Relaxed structures from a DFT study of interstitial O near the interface of Si4O5N2 on Si(001)

They can include metastable forms and reference structures, such as a clean host or a free molecule. Learned potentials proposed many of the starting structures, and made any amorphous part.

A periodic cell (H6N22O55Si154), relaxed in r2SCAN:
237
Lattice="11.5491 0 0 0 11.5491 0 -0.5436 -0.5228 28.8671" pbc="T T T"
O 10.936 7.335 0.13
O 3.264 11.347 0.318
O 0.34 11.389 0.302
Si 9.32 3.858 0.593
O 5.176 6.028 0.6
Si 4.59 7.536 0.649
Si 4.906 11.26 0.617
Si 10.253 11.493 0.579
Si 2.23 3.56 0.654
Si 5.238 3.298 0.846
Si 9.494 7.48 0.979
Si 2.285 7.592 0.988
Si 1.803 11.37 1.112
O 5.55 8.081 1.848
Si 9.558 1.836 1.89
Si 1.806 5.534 2.01
Si 9.538 9.601 1.968
Si 5.488 1.456 2.135
Si 5.489 5.252 2.054
Si 1.832 1.839 2.236
Si 9.387 5.555 2.221
Si 5.514 9.676 2.282
Si 1.799 9.426 2.351
Si 7.57 1.733 3.293
Si 11.366 1.885 3.447
Si 7.404 5.625 3.424
Si 11.413 5.572 3.421
Si 7.6 9.663 3.39
Si 3.652 5.572 3.505
Si 11.332 9.465 3.511
Si 3.696 1.731 3.627
Si 3.665 9.575 3.725
Si 7.493 3.667 4.744
Si 7.493 7.625 4.71
Si 7.579 -0.064 4.829
Si 11.354 7.509 4.81
Si 11.366 11.455 4.788
Si 3.696 3.695 4.912
Si 11.384 3.731 4.876
Si 3.69 7.525 4.869
Si 3.635 11.452 5.046
Si 9.405 7.539 6.136
Si 9.478 -0.105 6.195
Si 1.75 3.696 6.245
Si 5.637 3.683 6.218
Si 9.413 3.709 6.168
Si 1.732 7.54 6.187
Si 5.631 7.564 6.183
Si 5.649 11.427 6.221
Si 1.667 -0.109 6.258
Si 9.413 5.637 7.543
Si 1.707 9.479 7.537
Si 9.444 9.481 7.511
Si 1.721 1.787 7.614
Si 5.62 1.771 7.589
Si 9.453 1.796 7.57
Si 1.744 5.638 7.584
Si 5.64 5.635 7.553
Si 5.611 9.485 7.553
Si 3.677 1.755 8.921
Si 7.532 1.759 8.939
Si 3.695 5.638 8.921
Si 7.527 5.633 8.948
Si 11.35 5.633 8.926
Si 3.644 9.496 8.873
Si 7.535 9.49 8.907
Si 11.355 9.485 8.905
Si 11.362 1.781 8.959
Si -0.178 -0.162 10.311
Si 3.655 -0.168 10.282
Si 7.521 -0.161 10.316
Si -0.18 3.696 10.294
Si 3.682 3.678 10.26
Si 7.516 3.681 10.272
Si -0.177 7.587 10.272
Si 3.657 7.599 10.258
Si 7.528 7.584 10.278
Si 9.43 3.64 11.615
Si 1.767 3.655 11.633
Si 5.595 3.681 11.628
Si 9.458 7.603 11.626
Si 5.581 7.659 11.608
Si 1.76 -0.175 11.685
Si 5.561 -0.166 11.657
Si 9.452 -0.16 11.679
Si 1.742 7.557 11.655
Si 9.474 5.609 12.838
Si 5.536 5.692 12.843
Si 5.56 1.749 13.013
Si 1.751 5.583 12.959
Si 1.741 1.75 13.056
Si 9.438 1.754 13.053
Si 1.798 9.458 13.08
Si 5.612 9.519 13.109
Si 9.445 9.489 13.072
Si 7.512 5.767 14.042
Si -0.22 5.428 14.241
Si 3.692 5.666 14.301
Si -0.189 1.699 14.437
Si 7.475 1.708 14.38
Si 3.67 1.799 14.431
Si -0.159 9.412 14.399
Si 3.709 9.448 14.524
Si 7.552 9.615 14.511
Si 7.317 3.844 15.277
Si -0.132 7.351 15.521
Si 7.522 7.542 15.591
Si 3.608 3.796 15.732
Si -0.19 -0.244 15.81
Si 3.732 -0.115 15.814
Si -0.274 3.603 15.828
Si 3.73 7.461 15.87
Si 7.62 -0.033 16.059
Si 9.053 3.842 16.739
Si 5.615 4.428 16.794
Si 9.48 7.071 16.769
Si 5.774 6.781 16.946
Si 1.679 6.861 16.919
Si 1.744 0.146 17.026
Si 1.699 4.349 17.048
H 1.728 1.644 17.05
Si 5.578 -0.072 17.307
N 9.258 5.415 17.397
Si 9.68 -0.055 17.485
O 8.294 2.743 17.775
O 1.362 7.831 18.214
O 5.349 10.073 18.197
O 6.027 3.925 18.339
N 5.655 1.307 18.432
N 9.78 7.606 18.413
O 10.224 1.104 18.549
O 1.989 3.654 18.517
O 6.273 6.948 18.508
O 9.495 10.207 18.459
Si 6.894 2.576 18.605
Si 9.694 5.975 18.931
Si 1.838 -0.098 19.362
O 11.135 5.388 19.394
Si 9.399 8.909 19.421
Si 4.42 9.895 19.545
N 3.556 -0.146 19.615
O 3.406 8.623 19.567
Si 1.793 8.333 19.683
Si 4.542 1.274 19.79
Si 7.138 7.038 19.879
N 1.039 1.445 19.95
Si 1.931 2.985 19.997
N 7.804 8.639 19.995
Si 10.858 1.296 20.051
O 7.397 2.31 20.113
N 8.485 5.895 20.119
N 1.178 9.95 20.059
N 3.49 2.485 20.549
O 1.333 7.039 20.646
O 7.555 -0.319 20.759
Si 0.444 5.622 20.756
O 10.374 8.994 20.771
O 5.416 9.668 20.798
O 10.592 -0.038 20.915
O 10.144 2.477 20.92
O 1.338 4.238 20.928
H 6.153 6.812 20.937
Si 7.022 9.727 21.042
Si 7.048 1.158 21.224
Si -0.103 10.168 21.194
N 5.369 1.123 21.347
Si 8.992 5.602 21.727
N 10.745 5.678 21.973
H 2.91 0.506 22.098
Si 3.884 1.599 22.066
O 8.553 4.13 22.244
Si 9.226 2.66 22.273
O 8.001 1.603 22.453
O 8.111 6.681 22.564
O 7.343 9.278 22.577
O 0.571 10.399 22.664
Si 7.249 7.832 23.304
O 5.656 7.46 23.353
O 3.942 2.08 23.627
O 10.132 2.505 23.596
Si -0.43 5.893 23.631
O 0.074 7.467 23.811
H 1.275 4.262 23.899
O 10.399 8.289 23.959
Si 0.981 10.937 24.162
H 7.102 4.47 24.281
N 0.93 5.12 24.304
O 3.234 8.129 24.303
O 2.466 0.02 24.376
O 9.743 5.682 24.456
O -0.038 0.56 24.604
Si 4.713 7.543 24.668
Si 3.566 1.093 24.908
N 7.836 7.806 24.914
Si 10.437 1.704 24.965
N 7.162 5.005 25.137
N 0.869 9.559 25.164
Si 8.429 6.159 25.293
O 4.879 0.292 25.409
O 4.633 6.052 25.351
Si 10.863 8.937 25.426
Si 2.162 8.493 25.493
O 9.133 1.032 25.656
O 9.787 10.072 25.715
N 5.373 8.65 25.812
Si 1.37 5.487 25.944
O 11.009 2.79 26.003
Si 7.054 8.88 26.031
O 3.046 2.01 26.131
Si 5.776 5.176 26.144
O 1.786 7.032 26.082
N 7.231 10.607 26.052
Si 8.807 -0.384 26.373
O 2.537 4.516 26.481
O 10.914 7.891 26.638
Si 5.87 -0.058 26.66
O 2.923 9.302 26.663
N 5.144 3.704 26.794
N 8.891 6.186 26.924
Si 3.454 3.314 27.042
N 0.021 5.251 27.001
Si 4.431 9.092 27.164
O 6.443 1.309 27.315
Si -0.369 3.619 27.372
O 6.322 6.058 27.405
Si 10.486 6.52 27.395
O 7.468 8.416 27.54
Si 6.108 2.782 27.936
Si 7.65 6.829 27.928
N 5.039 10.55 27.871
O 9.065 -0.324 27.974
O 0.774 2.834 28.188
O 4.413 7.883 28.22
O 9.95 3.607 28.387
O 7.491 3.439 28.45
H 1.245 7.296 28.486
N 3.235 2.985 28.749

A periodic cell (H6N22O55Si154, charge -1, net moment 1 μB), relaxed in r2SCAN:
237
Lattice="11.5491 0 0 0 11.5491 0 -0.5436 -0.5228 28.8671" pbc="T T T"
O 10.924 7.357 0.143
O 3.308 11.331 0.314
O 0.399 11.359 0.297
Si 10.304 11.424 0.485
Si 2.208 3.576 0.623
Si 9.313 3.872 0.582
O 5.152 6.044 0.584
Si 4.575 7.557 0.633
Si 4.953 11.265 0.603
Si 5.218 3.309 0.817
Si 9.479 7.473 0.986
Si 2.276 7.605 1.002
Si 1.851 11.363 1.11
Si 9.566 1.801 1.798
O 5.563 8.093 1.816
Si 5.475 5.26 2.03
Si 1.792 5.539 2.003
Si 9.552 9.595 1.959
Si 5.49 1.473 2.117
Si 1.84 1.845 2.209
Si 9.373 5.548 2.23
Si 5.537 9.681 2.273
Si 1.82 9.436 2.372
Si 7.586 1.732 3.252
Si 11.358 1.868 3.398
Si 7.387 5.629 3.418
Si 11.404 5.571 3.419
Si 7.615 9.667 3.386
Si 3.646 5.572 3.494
Si 11.34 9.467 3.508
Si 3.698 1.736 3.613
Si 3.692 9.577 3.73
Si 7.496 3.662 4.725
Si 7.493 7.628 4.707
Si 7.581 -0.051 4.814
Si 11.377 3.711 4.849
Si 11.355 7.509 4.806
Si 11.364 11.459 4.778
Si 3.697 3.695 4.904
Si 3.695 7.523 4.866
Si 3.641 -0.089 5.04
Si 9.406 7.542 6.133
Si 1.668 -0.106 6.249
Si 5.654 -0.112 6.218
Si 9.476 -0.096 6.19
Si 1.744 3.688 6.229
Si 5.641 3.679 6.208
Si 9.413 3.707 6.157
Si 1.733 7.541 6.182
Si 5.634 7.566 6.183
Si 5.644 5.633 7.547
Si 9.416 5.636 7.535
Si 1.705 9.481 7.532
Si 9.441 9.486 7.509
Si 1.72 1.788 7.612
Si 5.622 1.776 7.594
Si 9.45 1.801 7.572
Si 1.741 5.633 7.572
Si 5.611 9.491 7.551
Si 3.675 1.758 8.924
Si 3.693 5.636 8.911
Si 7.53 5.636 8.943
Si 11.35 5.634 8.923
Si 3.642 9.498 8.871
Si 7.533 9.494 8.91
Si 11.353 9.488 8.904
Si 7.531 1.767 8.95
Si 11.36 1.784 8.961
Si -0.181 -0.16 10.315
Si 3.651 -0.168 10.285
Si 7.517 -0.159 10.325
Si -0.181 3.701 10.299
Si 3.678 3.684 10.263
Si 7.517 3.696 10.28
Si -0.179 7.587 10.272
Si 3.655 7.595 10.253
Si 7.527 7.584 10.281
Si 1.765 3.664 11.642
Si 5.59 3.698 11.633
Si 9.43 3.654 11.626
Si 9.458 7.602 11.632
Si 5.576 7.655 11.611
Si 1.757 -0.175 11.693
Si 5.554 -0.166 11.666
Si 9.45 -0.159 11.689
Si 1.742 7.555 11.656
Si 9.479 5.619 12.864
Si 5.521 5.702 12.87
Si 5.558 1.763 13.006
Si 1.746 5.589 12.977
Si 1.737 1.756 13.059
Si 9.429 1.762 13.055
Si 1.797 9.452 13.086
Si 5.606 9.511 13.116
Si 9.445 9.484 13.082
Si 7.506 5.768 14.057
Si -0.214 5.447 14.281
Si 3.672 5.688 14.34
Si -0.198 1.714 14.436
Si 7.463 1.702 14.382
Si 3.673 1.826 14.428
Si -0.156 9.399 14.411
Si 3.704 9.438 14.539
Si 7.547 9.602 14.519
Si 7.312 3.837 15.28
Si -0.127 7.36 15.584
Si 7.514 7.534 15.614
Si -0.195 -0.239 15.787
Si 3.759 -0.1 15.785
Si 3.588 3.812 15.761
Si -0.267 3.607 15.853
Si 3.691 7.471 15.935
Si 7.611 -0.047 16.059
Si 9.05 3.82 16.744
Si 5.612 4.424 16.8
Si 9.466 7.047 16.803
Si 1.761 0.245 16.926
H 1.72 1.744 16.888
Si 5.756 6.781 16.967
Si 1.691 4.385 17.115
Si 1.642 6.901 17.064
Si 5.567 -0.097 17.328
N 9.241 5.386 17.406
Si 9.677 -0.091 17.469
O 8.287 2.715 17.765
O 5.299 10.048 18.196
O 6.028 3.909 18.335
N 5.657 1.292 18.436
N 9.765 7.555 18.439
O 1.306 7.812 18.369
O 9.446 10.137 18.371
O 10.215 1.058 18.521
O 6.261 6.925 18.522
Si 6.894 2.558 18.609
O 1.995 3.715 18.585
Si 9.666 5.925 18.96
Si 1.86 0.014 19.255
Si 9.404 8.894 19.424
O 11.038 5.236 19.471
N 3.552 -0.133 19.601
O 3.374 8.612 19.645
Si 4.372 9.875 19.567
N 1.081 10.114 19.705
Si 4.545 1.271 19.801
N 1.03 1.458 19.879
Si 7.126 7.035 19.897
Si 1.768 8.224 19.921
Si 10.86 1.196 20.042
Si 1.902 2.957 20.03
N 7.792 8.632 19.988
O 7.391 2.303 20.117
N 8.445 5.869 20.136
O 1.566 6.595 20.496
N 3.482 2.476 20.559
O 10.369 8.982 20.728
O 7.558 -0.324 20.777
O 10.624 -0.153 20.842
Si 0.436 5.486 20.789
O 5.412 9.693 20.797
O 10.132 2.384 20.894
H 6.133 6.833 20.953
Si 7.018 9.72 21.038
O 1.199 4.039 21.051
Si 7.051 1.153 21.237
Si 0.055 10.051 21.172
N 5.37 1.121 21.353
O 1.266 8.799 21.408
Si 9.018 5.592 21.731
N 10.755 5.822 22.009
H 2.907 0.504 22.116
Si 3.882 1.593 22.073
O 8.657 4.096 22.234
Si 9.273 2.601 22.264
O 7.991 1.61 22.469
O 8.11 6.644 22.578
O 7.332 9.246 22.575
O 0.483 10.723 22.682
Si 7.25 7.8 23.298
O 5.661 7.416 23.36
O 3.971 2.074 23.635
O 10.205 2.378 23.559
H 1.401 4.886 23.682
Si 10.98 6.169 23.681
O 10.791 7.759 24.024
Si 1.009 10.989 24.172
H 7.107 4.385 24.34
N 0.874 5.479 24.309
O 3.249 8.096 24.312
O 2.54 -0.024 24.402
O 9.686 5.545 24.47
Si 4.721 7.519 24.669
O 0.124 0.619 24.862
Si 3.604 1.083 24.913
N 7.848 7.759 24.91
Si 10.49 1.694 24.988
N 0.888 9.511 25.057
N 7.14 4.962 25.169
Si 8.414 6.102 25.304
Si 10.919 8.784 25.279
O 4.942 0.319 25.423
O 4.623 6.036 25.367
O 9.795 9.94 25.393
Si 2.204 8.54 25.492
O 9.192 0.946 25.616
N 5.388 8.629 25.807
O 10.888 2.881 26.001
Si 1.369 5.594 25.955
Si 7.069 8.843 26.017
N 7.279 10.565 26.015
O 3.055 2.001 26.129
Si 5.76 5.163 26.157
O 1.83 7.124 26.203
Si 8.909 11.025 26.222
O 2.506 4.525 26.407
Si 5.948 -0.062 26.647
O 2.967 9.42 26.61
O 10.889 7.956 26.674
N 5.125 3.694 26.793
N 8.889 6.18 26.937
Si 3.425 3.329 27.007
N 0.03 5.312 27.011
Si 4.45 9.123 27.142
O 6.508 1.306 27.321
Si -0.392 3.683 27.36
O 6.308 6.051 27.416
Si 10.476 6.566 27.402
O 7.462 8.401 27.54
O 9.235 10.999 27.821
Si 6.108 2.773 27.919
Si 7.642 6.818 27.932
N 5.104 10.553 27.867
O 0.752 2.865 28.153
O 4.358 7.914 28.201
O 7.48 3.455 28.444
O 9.959 3.693 28.421
H 1.22 7.338 28.514
N 3.212 3.013 28.724

A periodic cell (H6N22O55Si154), relaxed in r2SCAN:
237
Lattice="11.5491 0 0 0 11.5491 0 -0.5436 -0.5228 28.8671" pbc="T T T"
O 10.928 7.36 0.135
O 3.311 11.332 0.331
O 0.399 11.358 0.313
Si 10.303 11.427 0.484
Si 2.212 3.577 0.616
Si 9.319 3.877 0.574
O 5.156 6.045 0.588
Si 4.581 7.559 0.63
Si 4.959 11.27 0.6
Si 5.222 3.31 0.809
Si 9.484 7.472 0.974
Si 2.279 7.605 0.998
Si 1.852 11.363 1.116
Si 9.565 1.805 1.803
O 5.561 8.095 1.822
Si 5.479 5.26 2.03
Si 1.795 5.54 2.008
Si 9.549 9.592 1.96
Si 5.494 1.478 2.121
Si 1.839 1.851 2.216
Si 9.379 5.552 2.229
Si 5.537 9.68 2.279
Si 1.818 9.428 2.378
Si 7.587 1.734 3.255
Si 11.356 1.87 3.4
Si 7.392 5.627 3.416
Si 11.405 5.569 3.419
Si 7.615 9.668 3.39
Si 3.647 5.568 3.493
Si 11.335 9.47 3.509
Si 3.7 1.736 3.611
Si 3.687 9.574 3.734
Si 7.495 3.664 4.729
Si 7.492 7.626 4.71
Si 7.58 -0.051 4.819
Si 11.354 7.507 4.811
Si 11.362 11.458 4.786
Si 3.695 3.694 4.908
Si 11.375 3.712 4.856
Si 3.694 7.517 4.87
Si 3.64 -0.091 5.044
Si 9.402 7.543 6.135
Si 5.652 -0.111 6.22
Si 9.471 -0.095 6.195
Si 1.742 3.686 6.231
Si 5.639 3.678 6.21
Si 9.409 3.707 6.16
Si 1.732 7.541 6.184
Si 5.632 7.565 6.184
Si 1.666 -0.106 6.253
Si 5.637 5.631 7.548
Si 9.412 5.635 7.539
Si 1.706 9.478 7.536
Si 9.437 9.487 7.511
Si 1.718 1.786 7.616
Si 5.618 1.777 7.598
Si 9.446 1.803 7.577
Si 1.737 5.629 7.574
Si 5.608 9.491 7.551
Si 3.67 1.755 8.928
Si 3.688 5.635 8.913
Si 7.52 5.638 8.944
Si 11.346 5.635 8.923
Si 3.642 9.496 8.874
Si 7.526 9.495 8.911
Si 11.349 9.489 8.903
Si 7.525 1.767 8.953
Si 11.356 1.783 8.963
Si -0.184 -0.162 10.313
Si 3.647 -0.17 10.289
Si 7.514 -0.157 10.326
Si -0.185 3.7 10.297
Si 3.671 3.682 10.264
Si 7.509 3.694 10.282
Si -0.181 7.586 10.27
Si 3.652 7.592 10.255
Si 7.522 7.585 10.278
Si 1.758 3.669 11.643
Si 5.579 3.695 11.637
Si 9.424 3.655 11.623
Si 9.452 7.604 11.627
Si 5.573 7.653 11.615
Si 1.748 -0.177 11.696
Si 5.547 -0.17 11.672
Si 9.446 -0.16 11.687
Si 1.737 7.559 11.657
Si 9.478 5.62 12.856
Si 5.511 5.698 12.869
Si 5.546 1.758 13.012
Si 9.425 1.761 13.049
Si 1.744 5.594 12.974
Si 1.732 1.756 13.055
Si 1.793 9.45 13.089
Si 5.601 9.509 13.117
Si 9.442 9.482 13.077
Si 7.506 5.763 14.057
Si -0.22 5.452 14.282
Si 3.665 5.694 14.345
Si -0.207 1.721 14.433
Si 7.459 1.692 14.385
Si 3.65 1.827 14.443
Si -0.167 9.398 14.415
Si 3.696 9.438 14.546
Si 7.545 9.598 14.519
Si 7.3 3.83 15.271
Si -0.121 7.359 15.588
Si 7.506 7.529 15.608
Si -0.184 -0.235 15.776
Si 3.759 -0.109 15.796
Si -0.261 3.614 15.845
Si 3.581 3.817 15.759
Si 3.688 7.472 15.943
Si 7.605 -0.055 16.055
Si 9.043 3.814 16.746
Si 5.608 4.422 16.801
Si 9.462 7.041 16.804
Si 1.754 0.251 16.934
H 1.681 1.748 16.879
Si 5.752 6.78 16.972
Si 1.691 4.394 17.131
Si 1.635 6.916 17.093
Si 5.564 -0.11 17.349
N 9.235 5.379 17.398
Si 9.678 -0.092 17.477
O 8.282 2.707 17.753
O 5.287 10.033 18.201
O 6.03 3.901 18.326
O 9.429 10.119 18.335
N 5.657 1.286 18.434
N 9.755 7.549 18.431
O 1.297 7.841 18.373
O 10.209 1.045 18.53
O 6.257 6.907 18.521
Si 6.892 2.55 18.61
O 1.999 3.695 18.576
Si 9.659 5.921 18.963
Si 1.849 -0.02 19.291
Si 9.389 8.893 19.417
O 11.03 5.227 19.456
N 3.553 -0.135 19.593
Si 4.361 9.866 19.585
O 3.364 8.607 19.686
N 1.093 10.1 19.719
Si 4.54 1.266 19.805
N 1.029 1.446 19.867
Si 7.118 7.031 19.902
Si 1.899 2.944 20.031
Si 1.738 8.255 19.953
N 7.773 8.632 19.969
Si 10.863 1.175 20.059
O 7.394 2.302 20.113
N 8.439 5.867 20.135
O 1.59 6.559 20.442
N 3.481 2.472 20.558
O 10.327 9 20.721
O 7.56 -0.323 20.767
Si 0.444 5.484 20.771
O 5.412 9.701 20.807
O 10.636 -0.165 20.867
O 10.131 2.375 20.889
O 1.185 4.024 21.036
H 6.123 6.829 20.955
Si 7.019 9.721 21.035
Si 7.054 1.152 21.237
Si 0.073 10.015 21.174
N 5.372 1.122 21.351
O 1.146 8.675 21.453
Si 9.027 5.592 21.73
N 10.764 5.831 21.995
H 2.911 0.504 22.121
Si 3.886 1.594 22.078
O 8.668 4.096 22.23
Si 9.279 2.598 22.263
O 7.992 1.612 22.468
O 8.114 6.64 22.578
O 7.346 9.246 22.568
O 0.54 10.721 22.667
Si 7.258 7.803 23.295
O 5.668 7.425 23.358
O 3.982 2.076 23.639
O 10.21 2.372 23.555
H 1.561 5.172 23.64
Si 10.988 6.191 23.667
O 10.766 7.78 24.002
Si 1.028 10.984 24.165
H 7.115 4.385 24.333
N 0.88 5.505 24.312
O 3.252 8.093 24.319
O 2.556 -0.027 24.414
O 9.708 5.552 24.471
Si 4.728 7.522 24.667
O 0.131 0.608 24.854
Si 3.612 1.085 24.915
N 7.854 7.759 24.908
Si 10.502 1.687 24.98
N 0.895 9.507 25.057
N 7.152 4.959 25.165
Si 8.426 6.102 25.294
Si 10.922 8.786 25.265
O 4.953 0.328 25.431
O 4.633 6.035 25.36
O 9.799 9.942 25.399
Si 2.21 8.54 25.5
O 9.201 0.949 25.619
N 5.395 8.63 25.809
O 10.899 2.873 25.998
Si 1.376 5.606 25.957
Si 7.077 8.844 26.014
N 7.286 10.566 26.019
O 3.061 2.004 26.132
Si 5.77 5.163 26.148
O 1.859 7.127 26.233
Si 8.916 11.029 26.22
O 2.512 4.535 26.415
Si 5.959 -0.058 26.649
O 2.974 9.43 26.614
O 10.898 7.948 26.657
N 5.132 3.696 26.791
N 8.892 6.177 26.933
Si 3.43 3.334 26.999
N 0.033 5.311 27.003
Si 4.457 9.127 27.14
O 6.522 1.306 27.332
Si -0.387 3.682 27.348
O 6.309 6.05 27.415
Si 10.479 6.566 27.391
O 7.468 8.401 27.541
O 9.238 11.005 27.825
Si 6.115 2.775 27.912
Si 7.644 6.816 27.921
N 5.11 10.557 27.872
O 0.753 2.866 28.155
O 4.365 7.925 28.209
O 9.966 3.69 28.417
O 7.48 3.463 28.451
H 1.215 7.342 28.515
N 3.217 3.015 28.725

A periodic cell (H6N22O55Si154), relaxed in r2SCAN:
237
Lattice="11.5491 0 0 0 11.5491 0 -0.5436 -0.5228 28.8671" pbc="T T T"
O 10.945 7.377 0.062
O 0.391 11.341 0.301
O 3.302 11.31 0.336
Si 10.298 11.423 0.529
Si 9.362 3.823 0.596
O 5.151 5.987 0.59
Si 4.58 7.504 0.638
Si 4.944 11.228 0.633
Si 2.258 3.498 0.669
Si 5.293 3.236 0.892
Si 9.527 7.458 0.959
Si 2.287 7.556 1.022
Si 1.841 11.327 1.126
O 5.58 8.05 1.805
Si 9.582 1.78 1.851
Si 5.505 5.228 2.046
Si 1.83 5.486 2.018
Si 9.564 9.569 1.962
Si 5.528 1.403 2.176
Si 9.432 5.533 2.208
Si 1.846 1.794 2.251
Si 5.543 9.634 2.277
Si 1.822 9.395 2.377
Si 7.612 1.696 3.297
Si 11.371 1.844 3.439
Si 11.439 5.541 3.427
Si 7.434 5.608 3.4
Si 7.624 9.635 3.387
Si 3.676 5.543 3.509
Si 11.347 9.44 3.517
Si 3.715 1.703 3.638
Si 3.697 9.544 3.732
Si 7.515 3.65 4.728
Si 7.513 7.599 4.705
Si 11.37 7.482 4.812
Si 11.374 11.428 4.794
Si 7.601 11.455 4.833
Si 3.711 3.67 4.917
Si 11.391 3.696 4.869
Si 3.707 7.497 4.874
Si 3.652 11.424 5.051
Si 9.419 7.52 6.136
Si 1.757 3.675 6.24
Si 5.657 3.668 6.21
Si 9.423 3.693 6.165
Si 1.744 7.524 6.188
Si 5.65 7.546 6.181
Si 5.666 11.411 6.222
Si 9.49 11.422 6.204
Si 1.679 11.42 6.256
Si 9.42 5.621 7.542
Si 1.712 9.463 7.537
Si 9.451 9.462 7.516
Si 1.727 1.771 7.61
Si 5.631 1.76 7.585
Si 9.456 1.783 7.568
Si 1.747 5.621 7.58
Si 5.65 5.619 7.551
Si 5.62 9.47 7.552
Si 3.682 1.751 8.914
Si 7.536 1.753 8.938
Si 3.698 5.63 8.915
Si 7.532 5.626 8.948
Si 11.354 5.627 8.925
Si 3.649 9.489 8.869
Si 7.539 9.482 8.909
Si 11.36 9.477 8.907
Si 11.364 1.774 8.953
Si -0.181 -0.164 10.307
Si 3.653 -0.17 10.275
Si 7.518 -0.163 10.314
Si -0.182 3.691 10.289
Si 3.678 3.674 10.256
Si 7.514 3.676 10.27
Si -0.179 7.582 10.274
Si 3.655 7.593 10.253
Si 7.525 7.579 10.28
Si 9.427 3.643 11.61
Si 1.761 3.657 11.629
Si 5.59 3.684 11.622
Si 9.454 7.608 11.628
Si 5.575 7.662 11.606
Si 1.755 -0.167 11.679
Si 5.555 -0.159 11.652
Si 9.447 -0.153 11.677
Si 1.74 7.56 11.652
Si 9.464 5.613 12.834
Si 5.523 5.695 12.838
Si 5.546 1.758 13.008
Si 1.738 5.586 12.954
Si 1.73 1.758 13.054
Si 9.427 1.763 13.051
Si 1.787 9.469 13.071
Si 5.6 9.53 13.102
Si 9.433 9.5 13.07
Si 7.499 5.778 14.034
Si -0.233 5.44 14.24
Si 3.676 5.672 14.294
Si -0.203 1.715 14.437
Si 7.459 1.726 14.372
Si 3.657 1.819 14.43
Si -0.169 9.431 14.393
Si 3.695 9.471 14.515
Si 7.535 9.638 14.506
Si 7.296 3.859 15.271
Si -0.154 7.37 15.511
Si 7.499 7.561 15.573
Si 3.587 3.814 15.741
Si -0.209 -0.228 15.809
Si 3.713 -0.091 15.811
Si -0.288 3.621 15.832
Si 3.702 7.48 15.844
Si 7.594 -0.004 16.057
Si 9.033 3.864 16.729
Si 5.598 4.455 16.791
Si 9.454 7.102 16.757
Si 5.736 6.812 16.916
Si 1.656 6.892 16.906
Si 1.725 0.193 17.016
H 1.71 1.692 17.019
Si 1.677 4.383 17.061
Si 5.55 -0.024 17.314
N 9.231 5.443 17.372
Si 9.651 -0.03 17.476
O 8.274 2.776 17.777
O 1.34 7.887 18.183
O 5.327 10.13 18.214
O 6.016 3.973 18.343
N 5.615 1.364 18.431
N 9.724 7.636 18.408
O 10.203 1.129 18.534
O 1.963 3.723 18.545
O 6.198 7.024 18.48
O 9.436 10.239 18.454
Si 6.873 2.615 18.607
Si 9.627 6.002 18.916
Si 1.809 -0.032 19.35
O 11.062 5.418 19.404
Si 9.347 8.941 19.417
N 3.523 -0.084 19.621
O 3.368 8.686 19.556
Si 4.386 9.955 19.553
Si 1.757 8.397 19.653
Si 4.501 1.342 19.796
N 1.007 1.504 19.945
Si 7.059 7.079 19.851
Si 10.831 1.338 20.037
Si 1.879 3.06 20.029
N 7.757 8.665 20.008
N 1.136 10.011 20.023
O 7.381 2.325 20.108
N 8.371 5.898 20.06
N 3.442 2.547 20.578
O 1.282 7.116 20.618
O 7.518 -0.299 20.807
Si 0.369 5.721 20.762
O 10.334 9.046 20.755
O 5.37 9.711 20.813
O 10.56 0.011 20.912
O 10.118 2.515 20.907
O 1.242 4.314 20.949
H 6.073 6.859 20.91
Si 6.975 9.746 21.066
Si 7.017 1.191 21.234
Si -0.135 10.215 21.167
N 5.335 1.181 21.344
Si 8.905 5.636 21.657
N 10.61 5.967 21.897
H 2.867 0.554 22.105
Si 3.851 1.639 22.082
O 8.584 4.159 22.226
Si 9.223 2.676 22.274
O 7.971 1.65 22.458
O 8.032 6.675 22.542
O 7.277 9.268 22.599
O 0.555 10.422 22.634
Si 7.192 7.816 23.314
O 5.614 7.411 23.372
Si 10.807 6.507 23.505
O 10.139 2.471 23.585
O 3.949 2.068 23.653
O 0.85 6.311 23.819
O 10.511 8.074 23.806
H 1.067 4.319 24.069
Si 1.003 10.909 24.142
H 7.058 4.437 24.273
O 3.224 8.055 24.349
O 2.488 -0.014 24.403
O 9.751 5.692 24.44
N 1.466 5.169 24.45
O 0.004 0.54 24.612
Si 4.698 7.475 24.706
Si 3.569 1.091 24.936
N 7.817 7.755 24.911
Si 10.463 1.673 24.955
N 7.158 4.94 25.145
N 0.861 9.462 25.056
Si 10.84 8.822 25.226
Si 8.41 6.105 25.29
O 4.64 5.985 25.391
O 4.889 0.315 25.468
Si 2.173 8.486 25.526
O 9.781 9.991 25.503
O 9.174 0.97 25.642
N 5.366 8.603 25.829
O 11.036 2.772 25.985
Si 7.046 8.829 26.037
N 7.248 10.555 26.038
O 3.021 2.047 26.125
Si 1.504 5.516 26.142
Si 5.784 5.111 26.175
O 1.839 7.082 26.265
Si 8.859 11.064 26.29
O 10.866 7.81 26.476
O 2.934 9.396 26.623
Si 5.912 -0.086 26.68
N 5.181 3.631 26.835
O 2.619 4.566 26.793
N 8.88 6.113 26.92
N 0.045 5.225 27.013
Si 3.497 3.262 27.125
Si 4.419 9.093 27.163
Si 10.478 6.49 27.34
O 6.521 1.255 27.357
Si -0.331 3.584 27.368
O 6.321 6.009 27.429
O 7.479 8.363 27.54
O 9.179 -0.49 27.883
Si 7.657 6.776 27.935
N 5.078 10.518 27.887
Si 6.157 2.726 27.972
O 0.822 2.805 28.18
O 4.334 7.867 28.2
O 9.987 3.546 28.379
O 7.525 3.424 28.466
H 1.226 7.284 28.536
N 3.281 2.856 28.807
